Relaxed surfaces of SnMn3Nb12 (Fm-3)

Miller indices refer to the conventional cell with roughly a = 10.4 Å. A slab's termination, or an adsorbate's site, needn't be the most stable one. Unless it was free, the lattice is the bulk crystal's, which may come from another functional.

A (111) slab (12 Mn, 48 Nb and 4 Sn atoms, net moment 30.4 μB), relaxed in r2SCAN:
64
Lattice="7.3527 0 0 0 12.7353 0 0 0 26.787" pbc="T T F"
Sn 0.014 12.728 7.409
Nb 5.413 2.268 8.344
Nb 6.379 9.9 8.347
Nb 2.95 0.565 8.364
Nb 2.652 3.479 8.39
Nb 6.684 6.937 8.378
Nb 1.643 8.7 8.385
Mn 7.322 4.251 8.95
Mn 3.705 10.599 8.979
Nb 5.498 0.072 9.671
Nb 0.988 1.583 9.679
Nb 4.526 4.729 9.671
Nb 1.815 6.441 9.676
Nb 4.677 7.927 9.68
Nb 0.878 11.091 9.691
Mn 3.692 2.118 10.498
Mn 7.335 8.497 10.528
Nb 6.401 2.638 11.085
Nb 1.868 4.229 11.077
Nb 6.431 5.872 11.075
Nb 2.727 8.99 11.078
Nb 5.552 10.599 11.093
Nb 2.757 12.24 11.094
Mn 0.002 0.002 11.889
Mn 3.677 6.365 11.873
Nb 4.621 0.569 12.628
Nb 1.862 2.083 12.625
Nb 4.551 3.716 12.619
Nb 0.948 6.933 12.622
Nb 5.53 8.45 12.629
Nb 0.874 10.085 12.635
Sn 0.001 4.248 13.393
Sn 3.675 10.61 13.394
Nb 1.814 0.04 14.162
Nb 6.408 1.554 14.159
Nb 2.802 4.773 14.152
Nb 5.5 6.408 14.158
Nb 2.728 7.925 14.165
Nb 6.478 11.142 14.168
Mn 3.675 2.121 14.898
Mn -0.001 8.493 14.914
Nb 0.92 2.618 15.693
Nb 5.478 4.258 15.694
Nb 0.95 5.868 15.709
Nb 4.598 8.986 15.712
Nb 1.808 10.628 15.71
Nb 4.628 12.22 15.702
Mn 7.337 0.005 16.289
Mn 3.694 6.361 16.259
Nb 2.689 0.54 17.108
Nb 5.531 2.05 17.116
Nb 2.799 3.767 17.096
Nb 6.352 6.931 17.107
Nb 1.861 8.417 17.111
Nb 6.503 10.129 17.116
Mn 7.324 4.259 17.808
Mn 3.707 10.607 17.837
Nb 0.727 1.558 18.423
Nb 4.65 4.958 18.44
Nb 2.033 6.158 18.402
Nb 4.345 7.921 18.409
Nb 1.024 11.379 18.397
Nb 5.616 12.59 18.443
Sn 3.662 2.13 19.378

A (111) slab (6 Mn, 24 Nb and 2 Sn atoms, net moment 15.1 μB), relaxed in r2SCAN with the first 12 atoms held:
32
Lattice="7.3527 0 0 -3.6764 6.3677 0 0 0 26.0213" pbc="T T F"
Nb -0.938 2.629 11.108
Nb 1.868 4.241 11.108
Nb -0.931 5.865 11.108
Mn 0 0 11.893
Nb 4.607 0.572 12.628
Nb 1.868 2.092 12.628
Nb 4.554 3.704 12.628
Sn 0 4.245 13.393
Nb 1.808 0.031 14.159
Nb 6.422 1.55 14.159
Nb 2.799 4.787 14.159
Mn 3.676 2.123 14.894
Sn 0 0 7.415
Nb 2.936 0.546 8.36
Nb 5.412 2.27 8.36
Nb 2.681 3.552 8.36
Mn 0 4.245 8.99
Nb 5.488 0.055 9.681
Nb 0.98 1.588 9.681
Nb 4.561 4.725 9.681
Mn 3.676 2.123 10.482
Nb 0.912 2.62 15.715
Nb -1.863 4.268 15.715
Nb 0.951 5.847 15.715
Mn 0 0 16.248
Nb 2.671 0.566 17.1
Nb 5.527 2.03 17.1
Nb 2.831 3.771 17.1
Mn 0 4.245 17.846
Nb 0.647 1.54 18.408
Nb -2.666 5.038 18.408
Nb 2.019 6.158 18.408

A (311) slab (12 Mn, 48 Nb and 4 Sn atoms, net moment 25.8 μB), relaxed in r2SCAN with the first 24 atoms held:
64
Lattice="7.3527 0 0 -3.6764 12.1931 0 0 0 26.9467" pbc="T T F"
Mn 0 4.434 11.309
Nb 5.484 2.251 11.699
Nb 4.607 5.257 11.744
Nb 0.877 11.345 11.693
Sn 0 0 12.093
Nb -0.931 6.936 12.441
Nb 2.799 0.848 12.493
Nb -1.808 9.942 12.487
Mn 3.676 7.759 12.877
Nb 1.868 5.522 13.241
Nb 0.931 8.619 13.235
Nb 0.938 2.532 13.286
Mn 3.676 3.325 13.66
Nb -0.938 4.119 14.035
Nb 5.484 1.129 14.08
Nb 2.746 10.225 14.086
Mn 0 11.085 14.444
Nb 4.554 5.803 14.828
Nb -1.868 8.902 14.834
Nb -2.746 11.908 14.88
Sn 0 6.651 15.228
Nb 2.746 1.393 15.576
Nb 1.868 4.4 15.622
Nb 2.799 7.499 15.628
Mn 0.062 2.329 7.45
Nb 1.783 0.208 7.943
Nb 2.814 2.812 8.073
Nb -0.979 9.088 8.127
Mn 3.645 10.115 8.218
Nb 0.986 4.675 8.734
Nb 1.682 7.972 8.661
Nb 0.767 10.788 8.693
Sn 3.741 5.617 8.752
Nb 6.375 0.323 9.334
Nb 5.635 3.412 9.354
Nb -0.802 6.392 9.476
Mn 3.706 1.128 9.789
Nb -1.808 11.09 10.11
Nb 0.925 1.968 10.168
Nb 4.622 8.066 10.156
Mn 0.002 8.867 10.631
Nb 2.766 3.618 10.941
Nb 1.837 6.661 10.897
Nb 2.708 9.662 10.876
Mn -0.014 2.23 15.95
Nb 5.506 0 16.429
Nb 4.582 3.02 16.401
Nb 0.968 9.176 16.444
Mn 3.673 9.98 16.7
Nb -0.906 4.681 17.186
Nb -1.867 7.73 17.225
Nb -0.95 10.783 17.181
Mn 3.658 5.548 17.477
Nb 0.773 0.302 17.843
Nb 1.726 3.201 17.888
Nb 1.031 6.318 17.956
Nb 6.353 2.037 18.535
Sn 3.619 1.022 18.589
Nb 2.918 8.023 18.625
Nb 1.999 10.863 18.652
Nb 4.242 3.971 19.11
Mn 0.056 8.682 19.095
Nb -2.665 9.742 19.17
Nb -1.717 6.346 19.331

A (100) slab (12 Mn, 48 Nb and 4 Sn atoms, net moment 20.3 μB), relaxed in r2SCAN with the first 28 atoms held:
64
Lattice="7.3527 0 0 0 14.7055 0 0 0 25.1784" pbc="T T F"
Mn 0 0 11.273
Nb 4.614 0.877 11.273
Nb 6.475 2.739 11.273
Sn 3.676 3.676 11.273
Nb 0.877 4.614 11.273
Nb 2.739 6.475 11.273
Mn 0 7.353 11.273
Nb 4.614 8.23 11.273
Nb 6.475 10.091 11.273
Sn 3.676 11.029 11.273
Nb 0.877 11.967 11.273
Nb 2.739 13.828 11.273
Nb 1.808 1.808 12.589
Nb 5.545 5.545 12.589
Nb 1.808 9.161 12.589
Nb 5.545 12.897 12.589
Nb 6.422 0.931 13.83
Nb 0.931 6.422 13.83
Nb 6.422 8.283 13.83
Nb 0.931 13.775 13.83
Mn 3.676 0 13.873
Nb 4.607 2.746 13.915
Mn 0 3.676 13.873
Nb 2.746 4.607 13.915
Mn 3.676 7.353 13.873
Nb 4.607 10.099 13.915
Mn 0 11.029 13.873
Nb 2.746 11.96 13.915
Nb 1.822 1.883 7.495
Nb 5.531 5.47 7.495
Mn 0 3.676 8.605
Mn 3.614 0.058 8.662
Nb 4.595 2.773 8.708
Nb 2.758 4.58 8.708
Mn 3.738 7.294 8.662
Mn 0 11.029 8.699
Nb 6.457 0.951 8.806
Nb 0.896 6.402 8.806
Nb 6.43 8.222 8.821
Nb 4.633 10.038 8.763
Nb 2.72 12.02 8.763
Nb 0.923 13.836 8.821
Nb 1.841 9.145 9.894
Nb 5.512 12.913 9.894
Nb 1.802 1.852 9.954
Nb 5.551 5.5 9.954
Nb 1.856 1.862 15.178
Nb 5.496 5.491 15.178
Nb 1.856 9.193 15.249
Nb 5.497 12.865 15.249
Nb 6.433 10.12 16.248
Nb 0.92 11.938 16.248
Nb 4.535 1.009 16.339
Nb 6.414 2.819 16.342
Nb 0.938 4.534 16.342
Nb 2.818 6.344 16.339
Nb 4.577 8.217 16.277
Nb 2.776 13.841 16.277
Mn 3.676 3.676 16.361
Mn 3.676 11.029 16.51
Sn 7.346 0.034 16.687
Sn 0.007 7.318 16.687
Nb 2.222 2.331 17.642
Nb 5.131 5.021 17.642

A (110) slab (9 Mn, 36 Nb and 3 Sn atoms, net moment 12.4 μB), relaxed in r2SCAN:
48
Lattice="7.3527 0 0 0 10.3984 0 0 0 25.7488" pbc="T T F"
Nb 5.45 1.341 7.887
Nb 5.45 9.057 7.887
Nb 0.998 0 8.358
Nb 2.522 2.499 8.403
Nb 2.522 7.899 8.403
Nb 1 5.199 8.455
Sn 3.787 5.199 8.999
Mn 3.535 0 9.157
Mn 0.053 2.62 9.246
Mn 0.053 7.778 9.246
Nb 6.411 0 10.095
Nb 4.544 2.575 10.128
Nb 4.544 7.823 10.128
Nb 6.528 5.199 10.159
Nb 1.853 1.325 11.041
Nb 1.853 9.073 11.041
Nb 1.858 3.916 11.076
Nb 1.858 6.483 11.076
Nb 4.514 0 11.933
Nb 6.416 2.643 11.939
Nb 4.607 5.199 11.93
Nb 6.416 7.755 11.939
Sn 0 0 12.874
Mn 3.676 2.614 12.874
Mn 0 5.199 12.874
Mn 3.676 7.784 12.874
Nb 2.838 0 13.816
Nb 0.937 2.643 13.81
Nb 2.745 5.199 13.819
Nb 0.937 7.755 13.81
Nb 5.5 1.325 14.708
Nb 5.494 3.916 14.673
Nb 5.494 6.483 14.673
Nb 5.5 9.073 14.708
Nb 2.809 2.575 15.621
Nb 0.825 5.199 15.59
Nb 2.809 7.823 15.621
Nb 0.942 0 15.653
Mn 7.3 2.62 16.502
Mn 7.3 7.778 16.502
Mn 3.818 0 16.592
Sn 3.566 5.199 16.75
Nb 4.83 2.499 17.345
Nb 6.352 5.199 17.294
Nb 4.83 7.899 17.345
Nb 6.354 0 17.391
Nb 1.903 1.341 17.862
Nb 1.903 9.057 17.862

A (331) slab (15 Mn, 60 Nb and 5 Sn atoms, net moment 32 μB), relaxed in r2SCAN with the first 31 atoms held:
80
Lattice="7.3527 0 0 3.6764 16.0249 0 0 0 27.2379" pbc="T T F"
Nb 6.422 2.358 11.518
Nb 5.545 14.315 11.513
Nb 2.799 10.336 11.557
Mn 7.353 5.061 11.837
Nb 8.23 15.81 12.117
Nb 8.283 7.763 12.156
Nb 5.484 11.831 12.161
Mn 3.676 2.53 12.434
Nb 2.739 5.262 12.691
Nb 10.099 13.24 12.73
Nb 5.484 9.269 12.765
Sn 0 0 13.03
Nb 0.931 2.785 13.33
Nb 5.545 6.756 13.295
Nb 8.291 10.763 13.369
Mn 7.353 13.495 13.626
Nb 2.799 0.215 13.943
Nb 5.545 4.194 13.899
Nb 2.746 8.262 13.904
Mn 3.676 10.964 14.223
Nb 5.484 1.71 14.547
Nb 8.23 5.689 14.503
Nb 4.607 13.667 14.542
Mn 7.353 8.434 14.819
Nb 2.746 3.119 15.116
Nb 6.415 11.166 15.077
Nb 9.161 15.173 15.15
Sn 3.676 5.904 15.416
Nb 4.607 8.689 15.715
Nb 9.221 12.66 15.681
Nb 0.938 0.642 15.754
Nb 5.564 0.055 7.776
Nb 9.129 13.698 8.141
Nb 2.648 1.252 8.184
Sn 3.68 4.151 8.183
Nb 4.657 14.958 8.603
Nb 4.346 6.946 8.771
Nb 9.573 11.16 8.869
Mn 7.395 1.608 8.977
Nb 6.323 12.631 9.189
Nb 6.568 4.348 9.306
Nb 2.003 8.399 9.341
Mn 7.283 15.13 9.447
Nb 4.559 1.86 9.789
Nb 4.597 9.691 9.764
Nb 1.862 5.939 9.886
Mn 3.742 12.685 10.066
Nb 1.829 3.379 10.399
Nb 6.336 7.3 10.374
Nb 10.115 15.352 10.365
Sn 7.344 10.128 10.543
Nb 1.883 0.853 10.937
Nb 4.632 4.873 10.932
Nb 8.256 12.885 10.952
Mn 3.672 7.582 11.363
Mn 7.351 3.366 15.984
Nb 9.18 10.145 16.289
Nb 6.476 14.18 16.26
Nb 6.455 6.1 16.357
Mn 3.699 0.847 16.488
Nb 4.529 11.606 16.833
Nb 4.635 3.511 16.948
Nb 1.81 7.625 16.886
Mn 3.67 14.31 17.158
Nb 6.514 9.07 17.42
Nb 6.374 1.122 17.48
Nb 1.773 5.031 17.548
Nb 1.867 2.427 17.955
Sn 7.246 11.903 17.957
Nb 8.43 14.768 17.953
Nb 4.521 6.59 18.101
Mn 3.731 9.32 18.319
Nb 5.673 15.879 18.347
Nb 6.622 4.058 18.535
Nb 10.042 11.968 18.507
Nb 4.329 1.493 19.017
Mn 7.31 6.817 18.982
Nb 8.468 9.417 19.091
Mn 3.675 4.295 19.494
Nb 2.6 7.134 19.601

A (201) slab (15 Mn, 60 Nb and 5 Sn atoms, net moment 25.3 μB), relaxed in r2SCAN:
80
Lattice="10.3984 0 0 -5.1992 11.6257 0 0 0 26.4057" pbc="T T F"
Mn 2.632 10.567 7.502
Nb 2.647 5.554 8.227
Nb 7.746 5.578 8.223
Sn 0.006 7.074 8.253
Mn 5.204 6.96 8.521
Nb 0.019 4.137 8.625
Nb 5.21 4.136 8.61
Nb 5.24 9.996 8.597
Nb 0.008 10.103 8.646
Nb 9.117 1.244 8.696
Nb 1.283 1.265 8.709
Nb 3.937 1.184 8.753
Nb 6.47 1.17 8.769
Nb -2.605 8.068 9.211
Nb 2.624 8.1 9.17
Mn 2.613 3.454 9.736
Mn 7.808 3.477 9.728
Nb -2.577 10.446 10.194
Nb 2.584 10.438 10.286
Nb -1.294 5.828 10.842
Nb 1.297 5.82 10.829
Nb 3.879 5.814 10.843
Nb 0.006 8.742 10.811
Nb 5.198 8.713 10.826
Nb 0.006 2.947 10.894
Nb 5.2 2.908 10.874
Nb 6.524 5.818 10.854
Sn 0.001 0.012 10.959
Mn 5.185 0.002 10.955
Nb 2.635 1.169 11.496
Nb 7.756 1.174 11.506
Mn -2.605 8.165 12.002
Mn 2.605 8.151 12.009
Nb 2.553 3.476 12.629
Nb 7.845 3.482 12.631
Nb 0.003 7.505 13.104
Nb -1.33 10.453 13.144
Nb 1.315 10.46 13.146
Nb 5.195 1.691 13.234
Mn 0 4.65 13.203
Sn 5.199 4.65 13.203
Nb 5.203 7.61 13.172
Nb -0.003 1.795 13.302
Nb -3.87 10.473 13.262
Nb 3.884 10.466 13.26
Nb -2.553 5.824 13.777
Nb 2.553 5.818 13.775
Mn 2.605 1.136 14.403
Mn 7.793 1.15 14.397
Nb -2.635 8.131 14.91
Nb 2.642 8.127 14.9
Sn -0.001 9.289 15.447
Nb -0.006 6.353 15.512
Nb 5.198 6.392 15.532
Mn 5.213 9.299 15.451
Nb -0.006 0.558 15.595
Nb 5.2 0.587 15.58
Nb -1.297 3.481 15.577
Nb 1.294 3.473 15.564
Nb 3.874 3.483 15.552
Nb 6.52 3.487 15.563
Nb 2.615 10.488 16.12
Nb -2.622 10.481 16.211
Mn -2.613 5.847 16.67
Mn 2.59 5.824 16.677
Nb 2.605 1.232 17.194
Nb 7.774 1.2 17.236
Nb 3.929 8.13 17.637
Nb -1.283 8.035 17.697
Nb 1.282 8.057 17.709
Nb 6.462 8.117 17.652
Nb -0.019 5.163 17.78
Nb 5.188 5.164 17.796
Nb 5.192 10.823 17.76
Nb -0.04 10.93 17.809
Mn 5.194 2.341 17.884
Sn -0.006 2.227 18.153
Nb 2.653 3.722 18.182
Nb 7.752 3.747 18.178
Mn 2.568 10.359 18.904

A (211) slab (15 Mn, 60 Nb and 5 Sn atoms, net moment 40.5 μB), relaxed in r2SCAN:
80
Lattice="7.3527 0 0 0 18.0105 0 0 0 24.4145" pbc="T T F"
Nb 6.317 0.677 7.652
Sn 3.719 6.121 7.748
Nb 1.024 14.165 7.725
Nb 1.004 5.052 7.758
Nb 6.326 9.667 7.772
Mn 3.655 1.585 8.002
Nb 5.647 3.896 8.036
Mn 3.638 10.629 8.016
Mn 3.719 15.105 7.969
Nb 1.753 17.417 8.048
Nb 1.702 8.445 8.093
Nb 5.676 12.969 8.092
Nb 0.815 2.22 8.603
Nb 6.557 6.716 8.589
Nb 0.784 11.273 8.595
Nb 6.582 15.725 8.571
Nb 2.742 3.753 9.542
Nb 4.619 8.276 9.544
Nb 2.738 12.803 9.499
Nb 4.56 17.259 9.518
Nb 5.506 2.289 10.037
Nb 1.833 6.755 10.03
Nb 5.545 11.283 10.032
Mn 7.343 8.998 10.127
Nb 1.841 15.763 10.063
Mn 7.352 4.48 10.151
Mn 0.012 13.515 10.184
Sn 7.311 18.007 10.223
Nb 2.759 0.749 10.618
Nb 4.624 5.246 10.58
Nb 2.706 9.716 10.564
Nb 4.641 14.282 10.586
Nb 6.435 6.765 11.574
Nb 0.876 11.246 11.631
Nb 0.949 2.291 11.704
Nb 6.402 15.723 11.722
Nb 1.93 5.221 12.136
Mn 3.676 3.002 12.207
Mn 3.68 7.502 12.181
Nb 5.531 9.712 12.185
Sn 3.676 12.007 12.207
Nb 1.822 14.302 12.23
Mn 3.673 16.512 12.234
Nb 5.423 0.782 12.278
Nb 6.404 3.713 12.71
Nb 0.95 8.291 12.692
Nb 6.476 12.768 12.783
Nb 0.918 17.249 12.84
Nb 2.729 0.757 13.834
Nb 4.594 5.254 13.796
Nb 2.712 9.732 13.828
Nb 4.646 14.298 13.851
Sn 0.042 6.007 14.191
Mn 7.341 10.499 14.23
Mn 0.001 1.523 14.264
Mn 0.01 15.016 14.288
Nb 1.847 3.714 14.377
Nb 5.512 8.251 14.352
Nb 1.807 12.731 14.382
Nb 5.52 17.259 14.385
Nb 4.611 2.25 14.872
Nb 2.792 6.755 14.896
Nb 4.615 11.211 14.915
Nb 2.734 15.738 14.87
Nb 6.537 3.784 15.812
Nb 0.771 8.289 15.843
Nb 6.568 12.741 15.82
Nb 0.796 17.298 15.826
Nb 1.677 11.045 16.323
Nb 5.65 15.569 16.322
Nb 1.706 2.107 16.378
Mn 3.698 4.419 16.412
Nb 5.6 6.597 16.366
Mn 3.634 8.909 16.445
Mn 3.715 13.385 16.398
Nb 1.027 14.347 16.643
Nb 6.349 0.951 16.657
Nb 6.328 9.849 16.689
Sn 3.634 17.893 16.667
Nb 1.036 5.327 16.762
